Relaxed structures from a DFT study of the reaction O-H* + ZnCl2 → O-ZnCl* + HCl (first ligand exchange) on hydroxylated bixbyite In2O3(111), with 3.4 bridging OH per nm²

They can include metastable forms and reference structures, such as a clean host or a free molecule. Learned potentials proposed many of the starting structures, and made any amorphous part.

A slab (Cl2H12In48O78Zn), relaxed in r2SCAN+rVV10 with the first 49 atoms held:
141
Lattice="14.3236 0 0 -7.1618 12.4046 0 0 0 25" pbc="T T F"
H 4.276 0.312 6.001
H 11.913 3.546 6
H 5.291 8.563 6
H 0.086 6.326 6.257
H -1.729 9.163 6.256
H 1.632 9.319 6.257
O 4.125 0.157 6.938
O 12.12 3.493 6.937
O 5.232 8.755 6.94
O -0.043 6.332 7.211
O 1.694 9.202 7.211
O -1.659 9.272 7.21
O 3.449 5.996 7.622
O -3.697 6.417 7.621
O 0.241 12.394 7.621
O 8.838 3.029 7.812
O 5.363 3.233 7.812
O 7.277 6.14 7.812
O 10.528 0.131 7.859
O 2.008 3.218 7.858
O 8.942 9.053 7.859
In -1.904 5.331 8.169
In 3.492 8.091 8.17
In -1.595 11.385 8.169
In 3.666 1.933 8.328
In 7.031 1.986 8.265
In 10.812 2.209 8.328
In 9.084 5.096 8.264
In 5.364 5.319 8.264
In 7 8.26 8.328
In -0.003 8.269 8.389
In 1.7 5.216 8.525
In -3.497 8.32 8.525
In 1.79 11.269 8.525
In 0.347 2.245 8.673
In -5.394 10.978 8.673
In 5.04 11.583 8.672
O 1.87 0.644 8.817
O 12.826 1.298 8.816
O 6.782 10.46 8.818
O -0.257 4.351 9.133
O 3.517 10.007 9.134
O -3.268 10.448 9.133
O 5.279 0.783 9.196
O 11.002 4.181 9.196
O 5.197 7.437 9.195
O -1.653 7.294 9.305
O 1.667 7.327 9.305
O -0.021 10.185 9.306
O 7.324 2.245 10.333
O 5.447 4.946 10.331
O 8.727 5.184 10.339
O 10.543 1.829 10.547
O 3.471 2.363 10.523
O 7.458 8.202 10.52
O 1.949 4.897 10.694
O -3.904 8.27 10.687
O 1.948 11.654 10.704
O 0.293 2.027 10.843
O -5.553 11.142 10.833
O 5.258 11.641 10.841
In 6.893 10.181 11.147
In 2.053 0.874 11.161
In 5.379 1.328 11.182
In 12.541 1.338 11.166
In 10.501 4.029 11.21
In 5.582 7.063 11.205
In -0.001 4.146 11.314
In -3.582 10.333 11.309
In 3.561 10.321 11.31
In 7.165 4.118 11.37
In 0.247 10.493 11.443
In 8.764 1.185 11.527
In 3.815 4.239 11.479
In 1.792 6.936 11.461
In 8.914 6.973 11.463
In -2.055 7.385 11.46
O -0.292 6.249 11.781
O 1.857 9.033 11.785
O -1.616 9.529 11.774
O -1.931 3.377 11.945
O 5.201 9.031 11.932
O -3.27 12.395 11.947
O 6.844 0.093 12.065
O 10.846 5.912 12.131
O 3.786 6.453 12.165
O 5.586 3.059 12.389
O 8.893 3.255 12.4
O 7.012 6.012 12.372
O 12.654 0.93 13.305
O 1.638 0.994 13.298
O 7.228 10.485 13.261
O 3.588 10.64 13.444
O 0.264 3.951 13.485
O 3.307 4.1 13.478
O 9.044 7.463 13.466
O -3.888 10.19 13.468
O 9.047 0.741 13.638
O 1.529 6.992 13.743
O 0.304 10.326 13.741
O -1.839 7.614 13.799
In -0.315 6.038 13.975
In 1.991 9.128 13.983
In -1.797 9.675 13.968
In -1.693 3.05 14.108
In 5.394 9.454 14.065
In -3.732 12.348 14.106
In 7.101 0.087 14.188
In -7.146 12.395 14.205
In -3.656 6.333 14.332
In 3.478 6.095 14.351
In 7.289 6.283 14.446
In 8.755 9.284 14.448
In 10.902 0.124 14.472
In 1.874 2.948 14.475
In 8.95 2.932 14.486
In 5.18 3.215 14.46
O -1.99 5.052 14.774
O -1.867 11.613 14.789
O 6.993 2.143 14.886
O 8.953 5.027 14.882
O 5.439 5.285 14.886
O 3.764 8.281 14.912
O 3.651 1.852 15.032
O 10.886 2.236 15.01
O 6.908 8.292 14.971
O 5.578 11.403 15.329
O 0.025 1.95 15.394
O -5.473 11.403 15.384
O 2.152 4.834 15.668
O -4.088 8.131 15.668
O 2.781 11.311 15.996
H -0.111 1.941 16.348
H 5.552 11.162 16.274
H -5.43 11.511 16.341
H 2.096 4.957 16.62
H -4.106 8.061 16.626
Cl 1.135 8.649 16.564
Zn 3.303 9.395 16.578
H 2.465 11.746 16.794
Cl 4.939 9.683 17.977

A slab (Cl2H12In48O78Zn), relaxed in r2SCAN+rVV10 with the first 49 atoms held:
141
Lattice="14.3236 0 0 -7.1618 12.4046 0 0 0 25" pbc="T T F"
H 4.276 0.312 6.001
H 11.913 3.546 6
H 5.291 8.563 6
H 0.086 6.326 6.257
H -1.729 9.163 6.256
H 1.632 9.319 6.257
O 4.125 0.157 6.938
O 12.12 3.493 6.937
O 5.232 8.755 6.94
O -0.043 6.332 7.211
O 1.694 9.202 7.211
O -1.659 9.272 7.21
O 3.449 5.996 7.622
O -3.697 6.417 7.621
O 0.241 12.394 7.621
O 8.838 3.029 7.812
O 5.363 3.233 7.812
O 7.277 6.14 7.812
O 10.528 0.131 7.859
O 2.008 3.218 7.858
O 8.942 9.053 7.859
In -1.904 5.331 8.169
In 3.492 8.091 8.17
In -1.595 11.385 8.169
In 3.666 1.933 8.328
In 7.031 1.986 8.265
In 10.812 2.209 8.328
In 9.084 5.096 8.264
In 5.364 5.319 8.264
In 7 8.26 8.328
In -0.003 8.269 8.389
In 1.7 5.216 8.525
In -3.497 8.32 8.525
In 1.79 11.269 8.525
In 0.347 2.245 8.673
In -5.394 10.978 8.673
In 5.04 11.583 8.672
O 1.87 0.644 8.817
O 12.826 1.298 8.816
O 6.782 10.46 8.818
O -0.257 4.351 9.133
O 3.517 10.007 9.134
O -3.268 10.448 9.133
O 5.279 0.783 9.196
O 11.002 4.181 9.196
O 5.197 7.437 9.195
O -1.653 7.294 9.305
O 1.667 7.327 9.305
O -0.021 10.185 9.306
O 7.32 2.241 10.333
O 5.451 4.946 10.326
O 8.72 5.203 10.331
O 10.543 1.848 10.529
O 3.475 2.34 10.521
O 7.449 8.216 10.521
O 1.946 4.883 10.682
O -3.905 8.278 10.688
O 1.964 11.647 10.7
O 0.287 2.019 10.846
O -5.56 11.136 10.848
O 5.259 11.643 10.847
In 2.057 0.87 11.169
In 5.42 1.278 11.208
In 12.531 1.344 11.151
In 10.492 4.047 11.211
In 5.562 7.064 11.204
In 6.886 10.181 11.171
In 0.007 4.143 11.298
In -3.582 10.33 11.315
In 3.573 10.321 11.304
In 7.16 4.13 11.373
In 8.762 1.202 11.487
In 3.818 4.213 11.46
In 1.786 6.923 11.455
In 8.901 6.987 11.46
In -2.057 7.391 11.452
In 0.268 10.487 11.458
O -0.293 6.252 11.772
O 1.885 9.021 11.773
O -1.603 9.528 11.781
O -1.93 3.388 11.933
O 5.193 9.029 11.944
O -3.259 12.38 11.948
O 6.895 0.052 12.144
O 10.845 5.93 12.129
O 3.761 6.419 12.132
O 5.583 3.046 12.361
O 8.884 3.329 12.408
O 6.997 6.033 12.373
O 12.607 0.947 13.301
O 1.639 0.97 13.301
O 7.161 10.486 13.316
O 9.158 0.892 13.506
O 0.292 3.96 13.463
O 3.315 4.064 13.462
O 9.023 7.495 13.456
O -3.887 10.194 13.488
O 3.603 10.635 13.478
O 1.487 6.976 13.803
O -1.861 7.611 13.812
O 0.372 10.204 13.814
In -0.347 6.028 13.955
In 2.102 9.072 13.956
In -1.774 9.679 13.962
In -1.623 3.049 14.06
In 5.36 9.394 14.113
In -3.683 12.333 14.113
In 14.308 0.003 14.21
In 3.495 6.044 14.33
In 10.651 6.347 14.317
In 0.163 12.398 14.339
In 10.842 0.121 14.436
In 5.197 3.16 14.437
In 7.278 6.287 14.448
In 1.887 2.923 14.477
In 8.876 2.965 14.507
In 8.748 9.297 14.471
O 6.984 2.086 14.823
O -2.007 5.022 14.768
O 3.781 8.131 14.772
O -1.792 11.599 14.773
O 8.964 5.06 14.864
O 5.467 5.229 14.873
O 3.656 1.824 15.037
O 6.912 8.294 15.038
O 10.935 2.288 15.094
O 0.009 1.951 15.352
O -5.511 11.404 15.397
O 5.442 11.488 15.398
O 2.167 4.78 15.687
O -4.109 8.119 15.69
O 1.948 11.917 15.707
H -0.238 1.912 16.294
H -5.454 11.526 16.351
H 5.499 11.507 16.362
H 2.295 4.765 16.64
H -4.217 7.982 16.636
H 1.866 12.116 16.645
Zn 10.953 2.36 17.003
Cl 8.898 2.816 17.481
Cl 12.68 1.574 18.033

A slab (Cl2H12In48O78Zn), relaxed in r2SCAN+rVV10 with the first 49 atoms held:
141
Lattice="14.3236 0 0 -7.1618 12.4046 0 0 0 25" pbc="T T F"
H 4.276 0.312 6.001
H 11.913 3.546 6
H 5.291 8.563 6
H 0.086 6.326 6.257
H -1.729 9.163 6.256
H 1.632 9.319 6.257
O 4.125 0.157 6.938
O 12.12 3.493 6.937
O 5.232 8.755 6.94
O -0.043 6.332 7.211
O 1.694 9.202 7.211
O -1.659 9.272 7.21
O 3.449 5.996 7.622
O -3.697 6.417 7.621
O 0.241 12.394 7.621
O 8.838 3.029 7.812
O 5.363 3.233 7.812
O 7.277 6.14 7.812
O 10.528 0.131 7.859
O 2.008 3.218 7.858
O 8.942 9.053 7.859
In -1.904 5.331 8.169
In 3.492 8.091 8.17
In -1.595 11.385 8.169
In 3.666 1.933 8.328
In 7.031 1.986 8.265
In 10.812 2.209 8.328
In 9.084 5.096 8.264
In 5.364 5.319 8.264
In 7 8.26 8.328
In -0.003 8.269 8.389
In 1.7 5.216 8.525
In -3.497 8.32 8.525
In 1.79 11.269 8.525
In 0.347 2.245 8.673
In -5.394 10.978 8.673
In 5.04 11.583 8.672
O 1.87 0.644 8.817
O 12.826 1.298 8.816
O 6.782 10.46 8.818
O -0.257 4.351 9.133
O 3.517 10.007 9.134
O -3.268 10.448 9.133
O 5.279 0.783 9.196
O 11.002 4.181 9.196
O 5.197 7.437 9.195
O -1.653 7.294 9.305
O 1.667 7.327 9.305
O -0.021 10.185 9.306
O 7.311 2.24 10.327
O 5.443 4.946 10.324
O 8.728 5.226 10.332
O 10.547 1.843 10.518
O 3.479 2.345 10.524
O 7.449 8.221 10.527
O 1.951 4.892 10.68
O -3.901 8.266 10.694
O 1.957 11.645 10.698
O 0.289 2.018 10.846
O -5.556 11.133 10.847
O 5.262 11.644 10.845
In 12.529 1.339 11.132
In 2.063 0.868 11.164
In 5.424 1.284 11.208
In 10.497 4.068 11.206
In 5.556 7.075 11.205
In 6.888 10.185 11.173
In 0.017 4.152 11.284
In -3.573 10.324 11.316
In 3.571 10.34 11.32
In 7.155 4.14 11.352
In 8.767 1.197 11.473
In 3.817 4.217 11.468
In 1.785 6.933 11.46
In 8.898 6.993 11.486
In -2.064 7.374 11.465
In 0.259 10.484 11.467
O -0.296 6.253 11.785
O 1.888 9.033 11.781
O -1.6 9.502 11.807
O -1.923 3.389 11.897
O 5.186 9.042 11.948
O -3.248 12.378 11.936
O 3.76 6.424 12.134
O 6.903 0.059 12.152
O 10.846 5.925 12.189
O 8.879 3.31 12.337
O 5.598 3.048 12.373
O 6.987 6.038 12.366
O 12.584 0.938 13.302
O 1.648 0.967 13.288
O 7.153 10.503 13.32
O 0.289 3.978 13.441
O 9.177 0.898 13.504
O 3.315 4.07 13.467
O 9.007 7.508 13.48
O -3.882 10.198 13.474
O 3.605 10.674 13.506
O 1.487 6.989 13.8
O 0.365 10.207 13.829
O -1.846 7.569 13.866
In -1.598 3.001 13.985
In -0.333 6.011 13.978
In 2.104 9.091 13.964
In -1.787 9.655 13.994
In 5.347 9.415 14.113
In -3.674 12.333 14.103
In -0.007 0.011 14.219
In 7.327 -0.001 14.344
In 3.483 6.052 14.335
In 8.902 2.97 14.408
In 5.216 3.168 14.447
In 7.25 6.307 14.444
In 10.625 6.387 14.41
In 10.842 0.182 14.513
In 1.892 2.92 14.474
In 8.741 9.323 14.478
O -2.003 4.949 14.847
O 8.917 5.046 14.777
O 3.777 8.141 14.774
O -1.788 11.597 14.772
O 7.028 2.107 14.872
O 5.451 5.238 14.876
O 3.676 1.826 15.022
O 6.895 8.315 15.036
O 10.901 2.476 15.111
O 0.042 1.948 15.296
O -5.499 11.421 15.392
O 5.443 11.539 15.428
O -4.049 8.255 15.649
O 2.121 4.789 15.663
O 1.942 11.957 15.721
H -0.27 2.066 16.226
H -5.425 11.537 16.346
H 5.517 11.508 16.389
Zn 11.515 3.883 16.485
H 2.15 4.806 16.624
H -4.128 8.023 16.582
H 1.882 12.05 16.676
Cl 10.499 5.58 17.437
Cl -1.453 2.661 17.777

A slab (Cl2H12In48O78Zn), relaxed in r2SCAN+rVV10 with the first 49 atoms held:
141
Lattice="14.3236 0 0 -7.1618 12.4046 0 0 0 25" pbc="T T F"
H 4.276 0.312 6.001
H 11.913 3.546 6
H 5.291 8.563 6
H 0.086 6.326 6.257
H -1.729 9.163 6.256
H 1.632 9.319 6.257
O 4.125 0.157 6.938
O 12.12 3.493 6.937
O 5.232 8.755 6.94
O -0.043 6.332 7.211
O 1.694 9.202 7.21
O -1.659 9.272 7.21
O 3.449 5.996 7.622
O -3.696 6.416 7.621
O 0.241 12.394 7.621
O 8.838 3.029 7.812
O 5.363 3.233 7.812
O 7.277 6.14 7.812
O 10.528 0.13 7.859
O 2.008 3.218 7.858
O 8.942 9.052 7.859
In -1.904 5.331 8.169
In 3.492 8.091 8.17
In -1.595 11.385 8.169
In 3.666 1.933 8.328
In 7.031 1.986 8.265
In 10.812 2.209 8.328
In 9.084 5.096 8.264
In 5.364 5.319 8.264
In 7 8.26 8.328
In -0.003 8.269 8.389
In 1.7 5.216 8.525
In -3.497 8.32 8.525
In 1.79 11.269 8.525
In 0.347 2.245 8.673
In -5.394 10.978 8.673
In 5.04 11.583 8.672
O 1.87 0.644 8.817
O 12.826 1.298 8.816
O 6.782 10.46 8.818
O -0.257 4.351 9.133
O 3.517 10.007 9.134
O -3.268 10.448 9.133
O 5.279 0.783 9.196
O 11.002 4.181 9.196
O 5.198 7.437 9.195
O -1.653 7.294 9.305
O 1.667 7.327 9.305
O -0.021 10.185 9.306
O 7.325 2.227 10.334
O 5.45 4.944 10.323
O 8.712 5.182 10.332
O 3.477 2.348 10.52
O 7.444 8.213 10.533
O 10.548 1.825 10.552
O 1.951 4.887 10.679
O -3.908 8.267 10.686
O 1.954 11.651 10.717
O 0.307 2.034 10.832
O -5.559 11.133 10.848
O 5.255 11.65 10.851
In 2.059 0.868 11.149
In 12.566 1.363 11.12
In 5.398 1.299 11.197
In 10.496 4.029 11.207
In 5.569 7.067 11.206
In 6.89 10.187 11.183
In 0.014 4.151 11.305
In -3.571 10.315 11.324
In 3.571 10.326 11.309
In 7.159 4.116 11.365
In 8.757 1.185 11.531
In 3.818 4.228 11.455
In 1.785 6.931 11.451
In 8.899 6.972 11.464
In -2.069 7.373 11.455
In 0.256 10.498 11.473
O -0.282 6.248 11.757
O 1.89 9.035 11.78
O -1.593 9.536 11.794
O -1.92 3.394 11.93
O 5.188 9.043 11.95
O -3.269 12.379 11.935
O 6.873 0.092 12.144
O 10.807 5.903 12.12
O 3.762 6.444 12.125
O 5.584 3.052 12.365
O 8.893 3.245 12.388
O 6.991 6.009 12.372
O 12.756 0.974 13.249
O 1.638 1 13.284
O 7.169 10.496 13.33
O 0.288 3.966 13.48
O 3.319 4.109 13.455
O 8.99 7.473 13.463
O -3.87 10.161 13.482
O 3.615 10.687 13.516
O 9.113 0.748 13.641
O -1.904 7.558 13.692
O 1.478 6.996 13.793
O 0.373 10.283 13.796
In -0.353 6.05 13.954
In 2.065 9.088 13.952
In -1.761 9.606 14.009
In -1.638 3.095 14.093
In 5.36 9.401 14.11
In -3.759 12.338 14.079
In 0.05 -0.001 14.248
In 7.199 0.082 14.301
In 11.028 0.249 14.256
In 3.49 6.082 14.33
In 10.643 6.339 14.331
In 5.21 3.222 14.436
In 1.907 2.952 14.469
In 8.973 2.974 14.476
In 7.286 6.295 14.452
In 8.764 9.281 14.493
O -1.89 11.625 14.736
O -1.996 5.057 14.781
O 3.753 8.174 14.769
O 7.037 2.212 14.866
O 8.959 5.04 14.878
O 5.455 5.28 14.89
O 3.685 1.849 14.978
O 10.934 2.264 14.965
O 6.898 8.304 15.028
O 0.049 1.957 15.396
O -5.47 11.406 15.389
O 5.457 11.555 15.4
O 2.187 4.802 15.686
O -4.229 8.006 15.699
H -5.173 11.535 16.309
H -0.059 1.962 16.354
H -3.659 8.293 16.421
H 5.485 11.512 16.363
Cl -1.168 9.068 16.512
O 0.231 12.143 16.453
H 2.293 4.813 16.642
Zn -1.549 11.379 16.707
H 7.45 0.625 16.827
Cl -3.362 11.819 17.836

A slab (ClH11In48O78Zn), relaxed in r2SCAN+rVV10 with the first 49 atoms held:
139
Lattice="14.3236 0 0 -7.1618 12.4046 0 0 0 25" pbc="T T F"
H 4.276 0.312 6.001
H 11.913 3.546 6
H 5.291 8.563 6
H 0.086 6.326 6.257
H -1.729 9.163 6.256
H 1.632 9.319 6.257
O 4.125 0.157 6.938
O 12.12 3.493 6.937
O 5.232 8.755 6.94
O -0.043 6.332 7.211
O 1.694 9.202 7.211
O -1.659 9.272 7.21
O 3.449 5.996 7.622
O -3.697 6.417 7.621
O 0.241 12.394 7.621
O 8.838 3.029 7.812
O 5.363 3.233 7.812
O 7.277 6.14 7.812
O 10.528 0.131 7.859
O 2.008 3.218 7.858
O 8.942 9.053 7.859
In -1.904 5.331 8.169
In 3.492 8.091 8.17
In -1.595 11.385 8.169
In 3.666 1.933 8.328
In 7.031 1.986 8.265
In 10.812 2.209 8.328
In 9.084 5.096 8.264
In 5.364 5.319 8.264
In 7 8.26 8.328
In -0.003 8.269 8.389
In 1.7 5.216 8.525
In -3.497 8.32 8.525
In 1.79 11.269 8.525
In 0.347 2.245 8.673
In -5.394 10.978 8.673
In 5.04 11.583 8.672
O 1.87 0.644 8.817
O 12.826 1.298 8.816
O 6.782 10.46 8.818
O -0.257 4.351 9.133
O 3.517 10.007 9.134
O -3.268 10.448 9.133
O 5.279 0.783 9.196
O 11.002 4.181 9.196
O 5.197 7.437 9.195
O -1.653 7.294 9.305
O 1.667 7.327 9.305
O -0.021 10.185 9.306
O 7.336 2.232 10.334
O 5.457 4.943 10.328
O 8.728 5.178 10.345
O 10.544 1.831 10.549
O 3.47 2.345 10.518
O 7.448 8.206 10.525
O 1.948 4.901 10.683
O -3.912 8.269 10.687
O 1.954 11.643 10.713
O 0.312 2.044 10.833
O -5.556 11.145 10.83
O 5.25 11.641 10.848
In 12.562 1.365 11.118
In 2.045 0.869 11.185
In 5.383 1.313 11.182
In 10.497 4.031 11.211
In 5.576 7.081 11.216
In 6.89 10.182 11.172
In 0.011 4.161 11.306
In -3.593 10.334 11.306
In 3.566 10.303 11.319
In 7.167 4.109 11.373
In 3.818 4.221 11.442
In 0.254 10.479 11.45
In 8.775 1.172 11.54
In 1.788 6.943 11.457
In 8.904 6.975 11.467
In -2.062 7.387 11.456
O -0.277 6.274 11.782
O 1.854 9.025 11.798
O -1.62 9.534 11.759
O -1.918 3.421 11.911
O 5.2 9.043 11.987
O -3.269 12.393 11.961
O 6.864 0.087 12.072
O 10.839 5.917 12.132
O 3.767 6.43 12.132
O 5.599 3.038 12.381
O 8.897 3.225 12.407
O 7.003 6.011 12.371
O 12.729 1.015 13.211
O 1.611 0.965 13.328
O 7.282 10.461 13.267
O 3.303 4.039 13.43
O 0.289 3.983 13.477
O 9.028 7.454 13.473
O -3.893 10.179 13.465
O 3.516 10.622 13.472
O 9.091 0.682 13.696
O 1.517 7.021 13.836
O -1.854 7.621 13.793
O 0.281 10.305 13.775
In -1.818 9.684 13.944
In -0.325 6.055 13.963
In 2.031 9.141 14.015
In -1.655 3.083 14.076
In -3.758 12.334 14.123
In 7.093 0.072 14.185
In 5.412 9.544 14.159
In 11.063 0.171 14.32
In 3.503 6.005 14.283
In 10.657 6.328 14.33
In 7.13 12.361 14.268
In 5.193 3.169 14.45
In 7.278 6.286 14.448
In 1.872 2.926 14.48
In 8.969 2.919 14.496
In 8.753 9.276 14.461
O -1.987 5.066 14.772
O 3.877 8.096 14.826
O -1.881 11.611 14.803
O 7.015 2.113 14.88
O 8.95 5.016 14.878
O 5.462 5.224 14.861
O 3.655 1.837 15.04
O 10.923 2.247 14.956
O 6.913 8.293 15.03
O 5.462 11.456 15.233
O 0.012 1.979 15.391
O -5.462 11.384 15.411
O 2.205 4.806 15.676
O -4.075 8.12 15.68
O 2.023 9.515 16.168
H -0.15 1.986 16.341
H -5.422 11.486 16.368
H 2.4 4.848 16.619
H -4.176 7.999 16.629
Zn 3.32 8.187 16.654
H 1.215 9.645 16.67
Cl 3.583 6.945 18.335

A slab (ClH11In48O78Zn), relaxed in r2SCAN+rVV10 with the first 49 atoms held:
139
Lattice="14.3236 0 0 -7.1618 12.4046 0 0 0 25" pbc="T T F"
H 4.276 0.312 6.001
H 11.913 3.546 6
H 5.291 8.563 6
H 0.086 6.326 6.257
H -1.729 9.163 6.256
H 1.632 9.319 6.257
O 4.125 0.157 6.938
O 12.12 3.493 6.937
O 5.232 8.755 6.94
O -0.043 6.332 7.211
O 1.694 9.202 7.21
O -1.659 9.272 7.21
O 3.449 5.996 7.622
O -3.696 6.416 7.621
O 0.241 12.394 7.621
O 8.838 3.029 7.812
O 5.363 3.233 7.812
O 7.277 6.14 7.812
O 10.528 0.13 7.859
O 2.008 3.218 7.858
O 8.942 9.052 7.859
In -1.904 5.331 8.169
In 3.492 8.091 8.17
In -1.595 11.385 8.169
In 3.666 1.933 8.328
In 7.031 1.986 8.265
In 10.812 2.209 8.328
In 9.084 5.096 8.264
In 5.364 5.319 8.264
In 7 8.26 8.328
In -0.003 8.269 8.389
In 1.7 5.216 8.525
In -3.497 8.32 8.525
In 1.79 11.269 8.525
In 0.347 2.245 8.673
In -5.394 10.978 8.673
In 5.04 11.583 8.672
O 1.87 0.644 8.817
O 12.826 1.298 8.816
O 6.782 10.46 8.818
O -0.257 4.351 9.133
O 3.517 10.007 9.134
O -3.268 10.448 9.133
O 5.279 0.783 9.196
O 11.002 4.181 9.196
O 5.198 7.437 9.195
O -1.653 7.294 9.305
O 1.667 7.327 9.305
O -0.021 10.185 9.306
O 7.324 2.227 10.339
O 5.447 4.941 10.329
O 8.723 5.186 10.34
O 10.54 1.832 10.55
O 3.476 2.353 10.522
O 7.45 8.203 10.521
O 1.942 4.888 10.685
O -3.901 8.276 10.694
O 1.955 11.652 10.71
O 0.301 2.031 10.836
O -5.55 11.14 10.832
O 5.26 11.648 10.843
In 12.551 1.357 11.143
In 2.055 0.87 11.165
In 5.386 1.311 11.187
In 10.497 4.034 11.211
In 5.565 7.078 11.214
In 6.894 10.176 11.165
In 0.003 4.147 11.306
In -3.58 10.335 11.315
In 3.578 10.33 11.315
In 7.158 4.118 11.366
In 0.265 10.48 11.44
In 8.768 1.182 11.535
In 3.812 4.23 11.467
In 1.781 6.93 11.453
In 8.904 6.978 11.467
In -2.061 7.387 11.46
O -0.29 6.259 11.771
O 1.86 9.033 11.776
O -1.591 9.539 11.789
O -1.925 3.404 11.923
O 5.19 9.046 11.963
O -3.262 12.39 11.953
O 6.855 0.056 12.084
O 10.835 5.917 12.132
O 3.758 6.433 12.127
O 5.594 3.041 12.387
O 8.883 3.251 12.393
O 6.996 6.017 12.373
O 1.636 0.98 13.295
O 12.685 0.979 13.259
O 7.258 10.447 13.258
O 0.273 3.962 13.478
O 3.306 4.086 13.466
O 9.029 7.47 13.468
O -3.878 10.185 13.474
O 3.55 10.676 13.473
O 9.051 0.73 13.659
O 1.486 6.999 13.8
O -1.859 7.62 13.789
In 2.099 9.093 13.944
O 0.364 10.263 13.908
In -0.34 6.039 13.958
In -1.79 9.675 13.97
In -1.664 3.077 14.094
In 5.381 9.466 14.15
In -3.742 12.338 14.118
In 7.105 0.082 14.202
In 7.168 12.366 14.198
In 3.492 6.078 14.334
In 10.653 6.339 14.333
In 10.966 0.189 14.386
In 7.274 6.296 14.449
In 1.872 2.933 14.48
In 8.941 2.957 14.477
In 5.182 3.199 14.455
In 8.754 9.289 14.463
O -1.996 5.071 14.778
O 3.785 8.165 14.764
O -1.858 11.61 14.788
O 7.003 2.135 14.893
O 10.892 2.308 14.938
O 8.942 5.042 14.887
O 5.455 5.254 14.888
O 3.658 1.841 15.029
O 6.919 8.293 15.037
O 5.576 11.389 15.26
O 0.023 1.942 15.386
O -5.463 11.402 15.39
O 2.167 4.802 15.684
O -4.076 8.13 15.678
H -0.065 1.851 16.346
H -5.5 11.548 16.344
O 3.31 12.168 16.518
H 2.265 4.804 16.64
H -4.161 8.023 16.63
H 10.03 0.506 16.941
Zn 5.143 11.954 17.011
Cl 13.778 0.236 18.382

A slab (ClH11In48O78Zn), relaxed in r2SCAN+rVV10 with the first 49 atoms held:
139
Lattice="14.3236 0 0 -7.1618 12.4046 0 0 0 25" pbc="T T F"
H 4.276 0.312 6.001
H 11.913 3.546 6
H 5.291 8.563 6
H 0.086 6.326 6.257
H -1.729 9.163 6.256
H 1.632 9.319 6.257
O 4.125 0.157 6.938
O 12.12 3.493 6.937
O 5.232 8.755 6.94
O -0.043 6.332 7.211
O 1.694 9.202 7.211
O -1.659 9.272 7.21
O 3.449 5.996 7.622
O -3.697 6.417 7.621
O 0.241 12.394 7.621
O 8.838 3.029 7.812
O 5.363 3.233 7.812
O 7.277 6.14 7.812
O 10.528 0.131 7.859
O 2.008 3.218 7.858
O 8.942 9.053 7.859
In -1.904 5.331 8.169
In 3.492 8.091 8.17
In -1.595 11.385 8.169
In 3.666 1.933 8.328
In 7.031 1.986 8.265
In 10.812 2.209 8.328
In 9.084 5.096 8.264
In 5.364 5.319 8.264
In 7 8.26 8.328
In -0.003 8.269 8.389
In 1.7 5.216 8.525
In -3.497 8.32 8.525
In 1.79 11.269 8.525
In 0.347 2.245 8.673
In -5.394 10.978 8.673
In 5.04 11.583 8.672
O 1.87 0.644 8.817
O 12.826 1.298 8.816
O 6.782 10.46 8.818
O -0.257 4.351 9.133
O 3.517 10.007 9.134
O -3.268 10.448 9.133
O 5.279 0.783 9.196
O 11.002 4.181 9.196
O 5.197 7.437 9.195
O -1.653 7.294 9.305
O 1.667 7.327 9.305
O -0.021 10.185 9.306
O 7.324 2.227 10.339
O 5.447 4.941 10.329
O 8.724 5.186 10.34
O 10.54 1.832 10.549
O 3.476 2.354 10.522
O 7.45 8.203 10.521
O 1.942 4.888 10.684
O -3.901 8.276 10.694
O 1.956 11.651 10.71
O 0.302 2.031 10.836
O -5.55 11.14 10.832
O 5.26 11.647 10.843
In 12.551 1.357 11.142
In 2.054 0.87 11.165
In 5.386 1.312 11.187
In 10.498 4.034 11.211
In 5.565 7.079 11.214
In 6.893 10.176 11.166
In 0.003 4.147 11.306
In -3.58 10.335 11.314
In 3.578 10.33 11.315
In 7.157 4.119 11.366
In 0.265 10.48 11.439
In 8.767 1.182 11.534
In 3.812 4.231 11.468
In 1.781 6.93 11.453
In 8.904 6.979 11.467
In -2.061 7.387 11.46
O -0.29 6.259 11.771
O 1.861 9.034 11.777
O -1.591 9.539 11.789
O -1.925 3.404 11.923
O 5.191 9.046 11.964
O -3.263 12.39 11.953
O 6.854 0.055 12.084
O 10.835 5.917 12.133
O 3.758 6.433 12.128
O 5.594 3.041 12.388
O 8.883 3.251 12.392
O 6.996 6.017 12.373
O 1.636 0.98 13.295
O 12.685 0.978 13.257
O 7.257 10.448 13.26
O 0.274 3.963 13.477
O 3.306 4.087 13.467
O 9.028 7.469 13.468
O -3.877 10.183 13.474
O 3.552 10.675 13.475
O 9.05 0.73 13.656
O 1.486 6.999 13.801
O -1.859 7.62 13.788
In 2.1 9.094 13.945
O 0.364 10.263 13.909
In -0.339 6.039 13.957
In -1.789 9.675 13.97
In -1.664 3.077 14.094
In -3.742 12.337 14.117
In 7.105 0.081 14.201
In 5.382 9.467 14.152
In 7.167 12.368 14.2
In 3.492 6.077 14.335
In 10.653 6.338 14.332
In 10.965 0.189 14.384
In 7.274 6.296 14.45
In 1.871 2.933 14.48
In 8.941 2.958 14.477
In 5.182 3.199 14.455
In 8.754 9.289 14.463
O -1.996 5.07 14.777
O 3.785 8.165 14.765
O -1.859 11.61 14.787
O 7.003 2.135 14.893
O 10.891 2.308 14.936
O 8.941 5.042 14.889
O 5.455 5.254 14.89
O 3.658 1.841 15.029
O 6.92 8.293 15.038
O 5.578 11.394 15.266
O 0.019 1.943 15.384
O -5.46 11.403 15.389
O 2.166 4.799 15.685
O -4.076 8.13 15.678
H -0.073 1.851 16.344
H -5.488 11.548 16.343
O 3.302 12.163 16.513
H 2.258 4.798 16.642
H -4.16 8.023 16.629
H 10.011 0.495 16.936
Zn 5.138 11.976 17.01
Cl 13.749 0.311 18.38
